Relaxed structures: Fm-3m NdS(100) on F-43m ZnTe(100)

9 cells of NdS(100) on 8 of ZnTe(100), with [01-1] along [001]; the film is strained by +0.0% and +0.0% in the plane and +0.2% along its normal. The learned potential PET-MAD placed the film on the substrate, for up to three pairs of terminations. DFT then relaxed up to 6 Å on each side of the interface, with the rest of the substrate held and the rest of the film rigid, and the same atoms of each slab alone.

The interface (45 Nd, 45 S, 48 Te and 48 Zn atoms), relaxed in r2SCAN+rVV10:
186
Lattice="8.606 8.606 0 -8.606 8.606 0 0 0 44.8" pbc="T T F"
Zn -0.003 0.006 7.152
Te 0.002 2.439 7.199
Zn -4.306 4.308 7.152
Zn 4.3 4.308 7.152
Te 0.004 6.177 7.196
Te -4.301 6.742 7.199
Te 4.305 6.742 7.199
Zn -0.003 8.611 7.152
Te -4.299 10.48 7.196
Te 4.307 10.48 7.196
Te 0.002 11.045 7.199
Te 0.004 14.783 7.196
Zn -2.15 2.154 8.79
Zn -6.452 6.457 8.79
Zn -2.147 6.455 8.788
Zn 2.153 6.457 8.79
Zn -6.45 10.758 8.788
Zn -2.15 10.76 8.79
Zn 2.155 10.758 8.788
Zn -2.148 15.061 8.788
Te -2.165 4.304 10.326
Te 2.165 4.303 10.326
Te -6.468 8.607 10.326
Te -2.138 8.606 10.326
Te 2.138 8.607 10.326
Te 6.468 8.606 10.326
Te -2.165 12.911 10.326
Te 2.165 12.909 10.326
Zn 0 0 11.851
Zn -4.303 4.303 11.851
Zn 0 4.303 11.851
Zn 4.303 4.303 11.851
Zn -4.303 8.606 11.851
Zn 0 8.606 11.851
Zn 4.303 8.606 11.851
Zn 0 12.909 11.851
Te 0 2.151 13.372
Te -4.303 6.455 13.372
Te 0 6.455 13.372
Te 4.303 6.455 13.372
Te -4.303 10.758 13.372
Te 0 10.758 13.372
Te 4.303 10.758 13.372
Te 0 15.06 13.372
Zn -2.151 2.151 14.893
Zn 2.151 2.151 14.893
Zn -6.455 6.455 14.893
Zn -2.152 6.455 14.893
Zn 2.151 6.455 14.893
Zn 6.455 6.455 14.893
Zn -2.151 10.758 14.893
Zn 2.151 10.758 14.893
Te -2.151 4.303 16.415
Te 2.151 4.303 16.415
Te -6.455 8.606 16.415
Te -2.152 8.606 16.415
Te 2.152 8.606 16.415
Te 6.455 8.606 16.415
Te -2.152 12.909 16.415
Te 2.152 12.909 16.415
Zn 0 0 17.936
Zn -4.303 4.303 17.936
Zn 0 4.303 17.936
Zn 4.303 4.303 17.936
Zn -4.303 8.606 17.936
Zn 0 8.606 17.936
Zn 4.303 8.606 17.936
Zn 0 12.909 17.936
Te 0.019 2.15 19.431
Te -0.019 10.756 19.434
Te 4.303 10.756 19.362
Te -4.305 6.441 19.462
Te 0.041 6.454 19.53
Te 4.303 6.479 19.455
Te -4.301 10.768 19.459
Te -0.047 15.062 19.53
Zn 2.15 10.732 20.869
Zn 6.458 10.743 20.867
Zn 2.137 2.24 20.981
Zn -2.178 6.398 21.025
Zn -2.137 10.844 20.985
Zn 2.169 15.015 21.023
Zn 2.251 6.506 21.09
Zn 6.352 6.514 21.098
Te -6.457 8.676 22.512
Te -2.157 8.669 22.515
Te -2.23 4.143 22.564
Te 2.255 4.304 22.582
Te 2.208 8.755 22.625
Te 6.387 8.769 22.629
Te 2.236 12.75 22.559
Te -2.249 12.913 22.586
Zn 4.304 10.681 22.826
Zn -0.135 6.134 23.123
Zn 0.14 14.665 23.137
Zn -4.309 7.11 23.211
Nd -4.325 10.844 24.519
Nd -4.321 4.989 25.227
Nd 4.282 7.895 25.27
Nd -1.445 2.128 25.498
Nd -7.245 7.842 25.515
Nd -1.409 7.846 25.535
Nd 1.403 10.735 25.484
S 4.283 10.725 25.548
S 1.507 2.134 25.637
Nd 1.385 5.02 25.619
S -1.55 10.741 25.639
Nd -1.432 13.625 25.638
S 4.281 4.97 25.686
S -4.326 8.079 25.736
S -1.503 4.981 25.827
S 1.457 7.881 25.812
S 7.107 7.877 25.813
S 1.463 13.582 25.826
S -1.458 2.14 28.428
S -4.325 5.006 28.408
S 4.28 7.891 28.373
S 1.416 10.746 28.424
Nd 1.402 2.147 28.522
S 1.418 5.002 28.504
Nd 4.282 5.029 28.54
S -7.188 7.887 28.463
Nd -4.324 7.874 28.537
S -1.462 7.887 28.47
Nd 4.283 10.743 28.512
S -4.325 10.756 28.501
Nd -1.447 10.754 28.524
S -1.462 13.608 28.511
Nd -1.44 5.028 28.593
Nd 1.398 7.854 28.588
Nd 7.161 7.854 28.588
Nd 1.393 13.634 28.591
Nd -1.456 2.15 31.383
S 1.413 2.15 31.383
Nd -4.325 5.018 31.383
S -1.456 5.018 31.383
Nd 1.413 5.018 31.383
S 4.281 5.018 31.383
Nd -7.194 7.887 31.383
S -4.325 7.887 31.383
Nd -1.456 7.887 31.383
S 1.412 7.887 31.383
Nd 4.281 7.887 31.383
S 7.15 7.887 31.383
Nd -4.325 10.756 31.383
S -1.456 10.756 31.383
Nd 1.412 10.756 31.383
S 4.281 10.756 31.383
Nd -1.456 13.624 31.383
S 1.413 13.624 31.383
S -1.456 2.155 34.321
Nd 1.415 2.155 34.34
S -4.324 5.024 34.321
Nd -1.454 5.024 34.34
S 1.413 5.024 34.321
Nd 4.284 5.024 34.34
S -7.193 7.893 34.321
Nd -4.322 7.893 34.34
S -1.456 7.893 34.321
Nd 1.415 7.892 34.34
S 4.282 7.893 34.321
Nd 7.152 7.893 34.34
S -4.324 10.761 34.321
Nd -1.454 10.761 34.34
S 1.413 10.761 34.321
Nd 4.284 10.761 34.34
S -1.456 13.63 34.321
Nd 1.415 13.63 34.34
Nd -1.456 2.156 37.149
Nd -4.325 5.024 37.149
Nd 1.412 5.024 37.149
Nd -7.194 7.893 37.149
Nd -1.456 7.893 37.149
Nd 4.281 7.893 37.149
Nd -4.325 10.761 37.149
Nd 1.412 10.761 37.149
Nd -1.456 13.63 37.149
S 1.413 2.156 37.411
S -1.456 5.024 37.411
S 4.282 5.024 37.411
S -4.324 7.893 37.411
S 1.413 7.893 37.411
S 7.15 7.893 37.411
S -1.456 10.762 37.411
S 4.282 10.762 37.411
S 1.413 13.63 37.411

The strained slab of Fm-3m NdS(100) alone (45 Nd and 45 S atoms), relaxed in r2SCAN+rVV10:
90
Lattice="8.606 8.606 0 -8.606 8.606 0 0 0 25.6" pbc="T T F"
S 1.403 2.135 6.93
S -1.466 5.004 6.93
S 4.272 5.004 6.93
S -4.334 7.873 6.93
S 1.403 7.873 6.93
S 7.14 7.873 6.93
S -1.465 10.742 6.93
S 4.272 10.742 6.93
S 1.403 13.61 6.93
Nd -1.466 2.135 7.266
Nd -4.334 5.004 7.266
Nd 1.403 5.004 7.266
Nd -7.203 7.873 7.266
Nd -1.466 7.873 7.266
Nd 4.272 7.873 7.266
Nd -4.334 10.742 7.266
Nd 1.403 10.742 7.266
Nd -1.466 13.61 7.266
Nd 1.404 2.134 9.895
Nd -1.464 5.003 9.895
Nd 4.273 5.003 9.895
Nd -4.333 7.872 9.895
Nd 1.404 7.872 9.895
Nd 7.141 7.872 9.895
Nd -1.464 10.74 9.895
Nd 4.273 10.74 9.895
Nd 1.404 13.609 9.895
S -1.464 2.134 9.997
S -4.333 5.003 9.997
S 1.404 5.003 9.997
S -7.202 7.872 9.997
S -1.464 7.872 9.997
S 4.273 7.871 9.997
S -4.333 10.74 9.997
S 1.404 10.74 9.997
S -1.465 13.609 9.997
Nd -1.463 2.132 12.802
S 1.405 2.132 12.802
Nd -4.332 5.001 12.802
S -1.463 5.001 12.802
Nd 1.406 5.001 12.802
S 4.274 5.001 12.802
Nd -7.2 7.869 12.802
S -4.332 7.869 12.802
Nd -1.463 7.869 12.802
S 1.406 7.869 12.802
Nd 4.274 7.869 12.802
S 7.143 7.869 12.802
Nd -4.332 10.738 12.802
S -1.463 10.738 12.802
Nd 1.406 10.738 12.802
S 4.274 10.738 12.802
Nd -1.463 13.607 12.802
S 1.406 13.607 12.802
S -1.463 2.138 15.74
S -4.331 5.006 15.74
S 1.406 5.006 15.74
S -7.2 7.875 15.74
S -1.463 7.875 15.74
S 4.275 7.875 15.74
S -4.331 10.743 15.74
S 1.406 10.743 15.74
S -1.463 13.612 15.74
Nd 1.408 2.137 15.759
Nd -1.461 5.006 15.759
Nd 4.277 5.006 15.759
Nd -4.329 7.875 15.759
Nd 1.408 7.875 15.759
Nd 7.145 7.875 15.759
Nd -1.461 10.743 15.759
Nd 4.277 10.743 15.759
Nd 1.408 13.612 15.759
Nd -1.463 2.138 18.568
Nd -4.332 5.006 18.568
Nd 1.405 5.006 18.568
Nd -7.201 7.875 18.568
Nd -1.463 7.875 18.568
Nd 4.274 7.875 18.568
Nd -4.332 10.744 18.568
Nd 1.405 10.744 18.568
Nd -1.463 13.612 18.568
S 1.406 2.138 18.83
S -1.463 5.007 18.83
S 4.274 5.007 18.83
S -4.331 7.875 18.83
S 1.406 7.875 18.83
S 7.143 7.875 18.83
S -1.463 10.744 18.83
S 4.274 10.744 18.83
S 1.406 13.613 18.83

The interface (45 Nd, 45 S, 48 Te and 48 Zn atoms), relaxed in r2SCAN+rVV10:
186
Lattice="8.606 8.606 0 -8.606 8.606 0 0 0 48" pbc="T T F"
Te 0.006 6.438 7.302
Te -4.298 10.741 7.302
Te 4.309 10.741 7.302
Te 0.006 15.044 7.302
Zn -1.569 6.461 9.229
Zn 1.576 6.464 9.234
Zn -5.872 10.764 9.229
Zn -2.727 10.767 9.234
Zn 2.734 10.764 9.229
Zn 5.879 10.767 9.234
Zn -1.569 15.067 9.229
Zn 1.576 15.07 9.234
Te -2.152 4.312 10.625
Te 2.153 4.307 10.623
Te -6.455 8.615 10.625
Te -2.15 8.61 10.623
Te 2.151 8.615 10.625
Te 6.456 8.61 10.623
Te -2.152 12.918 10.625
Te 2.153 12.913 10.623
Zn 0 0.021 12.163
Zn -4.303 4.324 12.163
Zn 0.001 4.281 12.16
Zn 4.303 4.324 12.163
Zn -4.302 8.584 12.16
Zn 0 8.627 12.163
Zn 4.304 8.584 12.16
Zn 0.001 12.887 12.16
Te 0 2.151 13.675
Te -4.303 6.455 13.675
Te 0 6.455 13.675
Te 4.303 6.455 13.675
Te -4.303 10.758 13.675
Te 0 10.758 13.675
Te 4.303 10.758 13.675
Te 0 15.06 13.675
Zn -2.151 2.151 15.196
Zn 2.151 2.151 15.196
Zn -6.455 6.455 15.196
Zn -2.152 6.455 15.196
Zn 2.151 6.455 15.196
Zn 6.455 6.455 15.196
Zn -2.151 10.758 15.196
Zn 2.151 10.758 15.196
Te -2.151 4.303 16.717
Te 2.151 4.303 16.717
Te -6.455 8.606 16.717
Te -2.152 8.606 16.717
Te 2.152 8.606 16.717
Te 6.455 8.606 16.717
Te -2.152 12.909 16.717
Te 2.152 12.909 16.717
Zn 0 0 18.239
Zn -4.303 4.303 18.239
Zn 0 4.303 18.239
Zn 4.303 4.303 18.239
Zn -4.303 8.606 18.239
Zn 0 8.606 18.239
Zn 4.303 8.606 18.239
Zn 0 12.909 18.239
Te 0 2.151 19.76
Te -4.303 6.455 19.76
Te 0 6.455 19.76
Te 4.303 6.455 19.76
Te -4.303 10.758 19.76
Te 0 10.758 19.76
Te 4.303 10.758 19.76
Te 0 15.06 19.76
Zn 6.471 6.492 21.248
Zn -6.467 6.556 21.21
Zn 2.157 10.604 21.204
Zn -2.169 2.3 21.298
Zn 2.171 2.287 21.279
Zn 2.133 6.418 21.332
Zn -2.169 10.591 21.317
Zn -2.138 6.413 21.354
Te 2.139 12.88 22.521
Te -2.113 12.885 22.735
Te -6.398 8.659 22.794
Te 6.554 8.653 22.804
Te -1.968 4.322 22.926
Te 1.931 4.315 22.894
Te 1.963 8.62 22.88
Te -1.976 8.538 23.02
Zn -4.299 4.657 23.818
Zn 4.229 4.724 23.846
Zn 4.266 8.198 23.869
Zn 0.119 12.482 24.003
Zn -4.228 7.909 24.067
Zn 0.124 0.674 24.229
Zn 0.141 8.343 25.231
Te -4.796 6.135 25.841
Te 4.016 6.451 25.752
Te -0.059 2.486 25.907
Te 0.137 11.006 25.991
Zn 1.212 6.236 26.207
Nd 2.013 4.086 28.477
Nd -0.639 6.923 28.57
S 4.984 9.852 28.594
S -3.63 12.669 28.639
S -0.692 15.535 28.575
Nd -0.715 1.22 28.666
S -6.411 9.799 28.704
Nd 2.08 9.882 28.707
Nd -0.716 12.629 28.72
S 2.147 12.716 28.731
S -0.808 4.11 28.813
Nd -3.629 4.164 28.755
Nd -6.409 6.938 28.75
Nd 5.036 6.948 28.776
S -3.501 7.019 28.84
S 2.191 7.02 28.783
S -0.773 9.732 28.868
Nd -3.585 9.832 28.903
S 2.134 4.099 31.48
S -0.716 6.955 31.542
Nd 5.016 9.83 31.547
Nd -0.734 15.567 31.55
S -0.727 1.219 31.564
S -3.602 4.095 31.574
Nd -0.746 4.071 31.619
S -6.47 6.968 31.576
Nd -3.597 6.97 31.635
Nd 2.169 6.965 31.597
S 5.02 6.97 31.598
Nd -6.465 9.829 31.581
S -3.602 9.844 31.638
Nd -0.736 9.843 31.647
S 2.143 9.836 31.556
Nd -3.598 12.717 31.564
S -0.728 12.703 31.568
Nd 2.145 12.714 31.596
Nd -0.728 1.232 34.443
Nd -3.597 4.101 34.443
S -0.728 4.101 34.443
Nd 2.14 4.101 34.443
Nd -6.465 6.969 34.443
S -3.597 6.969 34.443
Nd -0.728 6.969 34.443
S 2.141 6.969 34.443
Nd 5.009 6.969 34.443
S -6.465 9.838 34.443
Nd -3.597 9.838 34.443
S -0.728 9.838 34.443
Nd 2.14 9.838 34.443
S 5.009 9.838 34.443
S -3.597 12.707 34.443
Nd -0.728 12.707 34.443
S 2.141 12.707 34.443
S -0.728 15.575 34.443
S -0.728 1.237 37.381
S -3.596 4.106 37.381
Nd -0.726 4.106 37.4
S 2.141 4.106 37.381
S -6.465 6.975 37.381
Nd -3.594 6.975 37.4
S -0.728 6.975 37.381
Nd 2.143 6.975 37.4
S 5.01 6.975 37.381
Nd -6.463 9.843 37.4
S -3.596 9.843 37.381
Nd -0.726 9.843 37.4
S 2.141 9.843 37.381
Nd 5.012 9.843 37.4
Nd -3.594 12.712 37.4
S -0.728 12.712 37.381
Nd 2.143 12.712 37.4
Nd -0.726 15.581 37.4
Nd -0.728 1.238 40.209
Nd -3.597 4.106 40.209
Nd 2.14 4.106 40.209
Nd -6.465 6.975 40.209
Nd -0.728 6.975 40.209
Nd 5.009 6.975 40.209
Nd -3.597 9.844 40.209
Nd 2.14 9.844 40.209
Nd -0.728 12.712 40.209
S -0.728 4.106 40.471
S -3.596 6.975 40.471
S 2.141 6.975 40.471
S -6.465 9.844 40.471
S -0.728 9.844 40.471
S 5.01 9.844 40.471
S -3.596 12.713 40.471
S 2.141 12.713 40.471
S -0.728 15.581 40.471
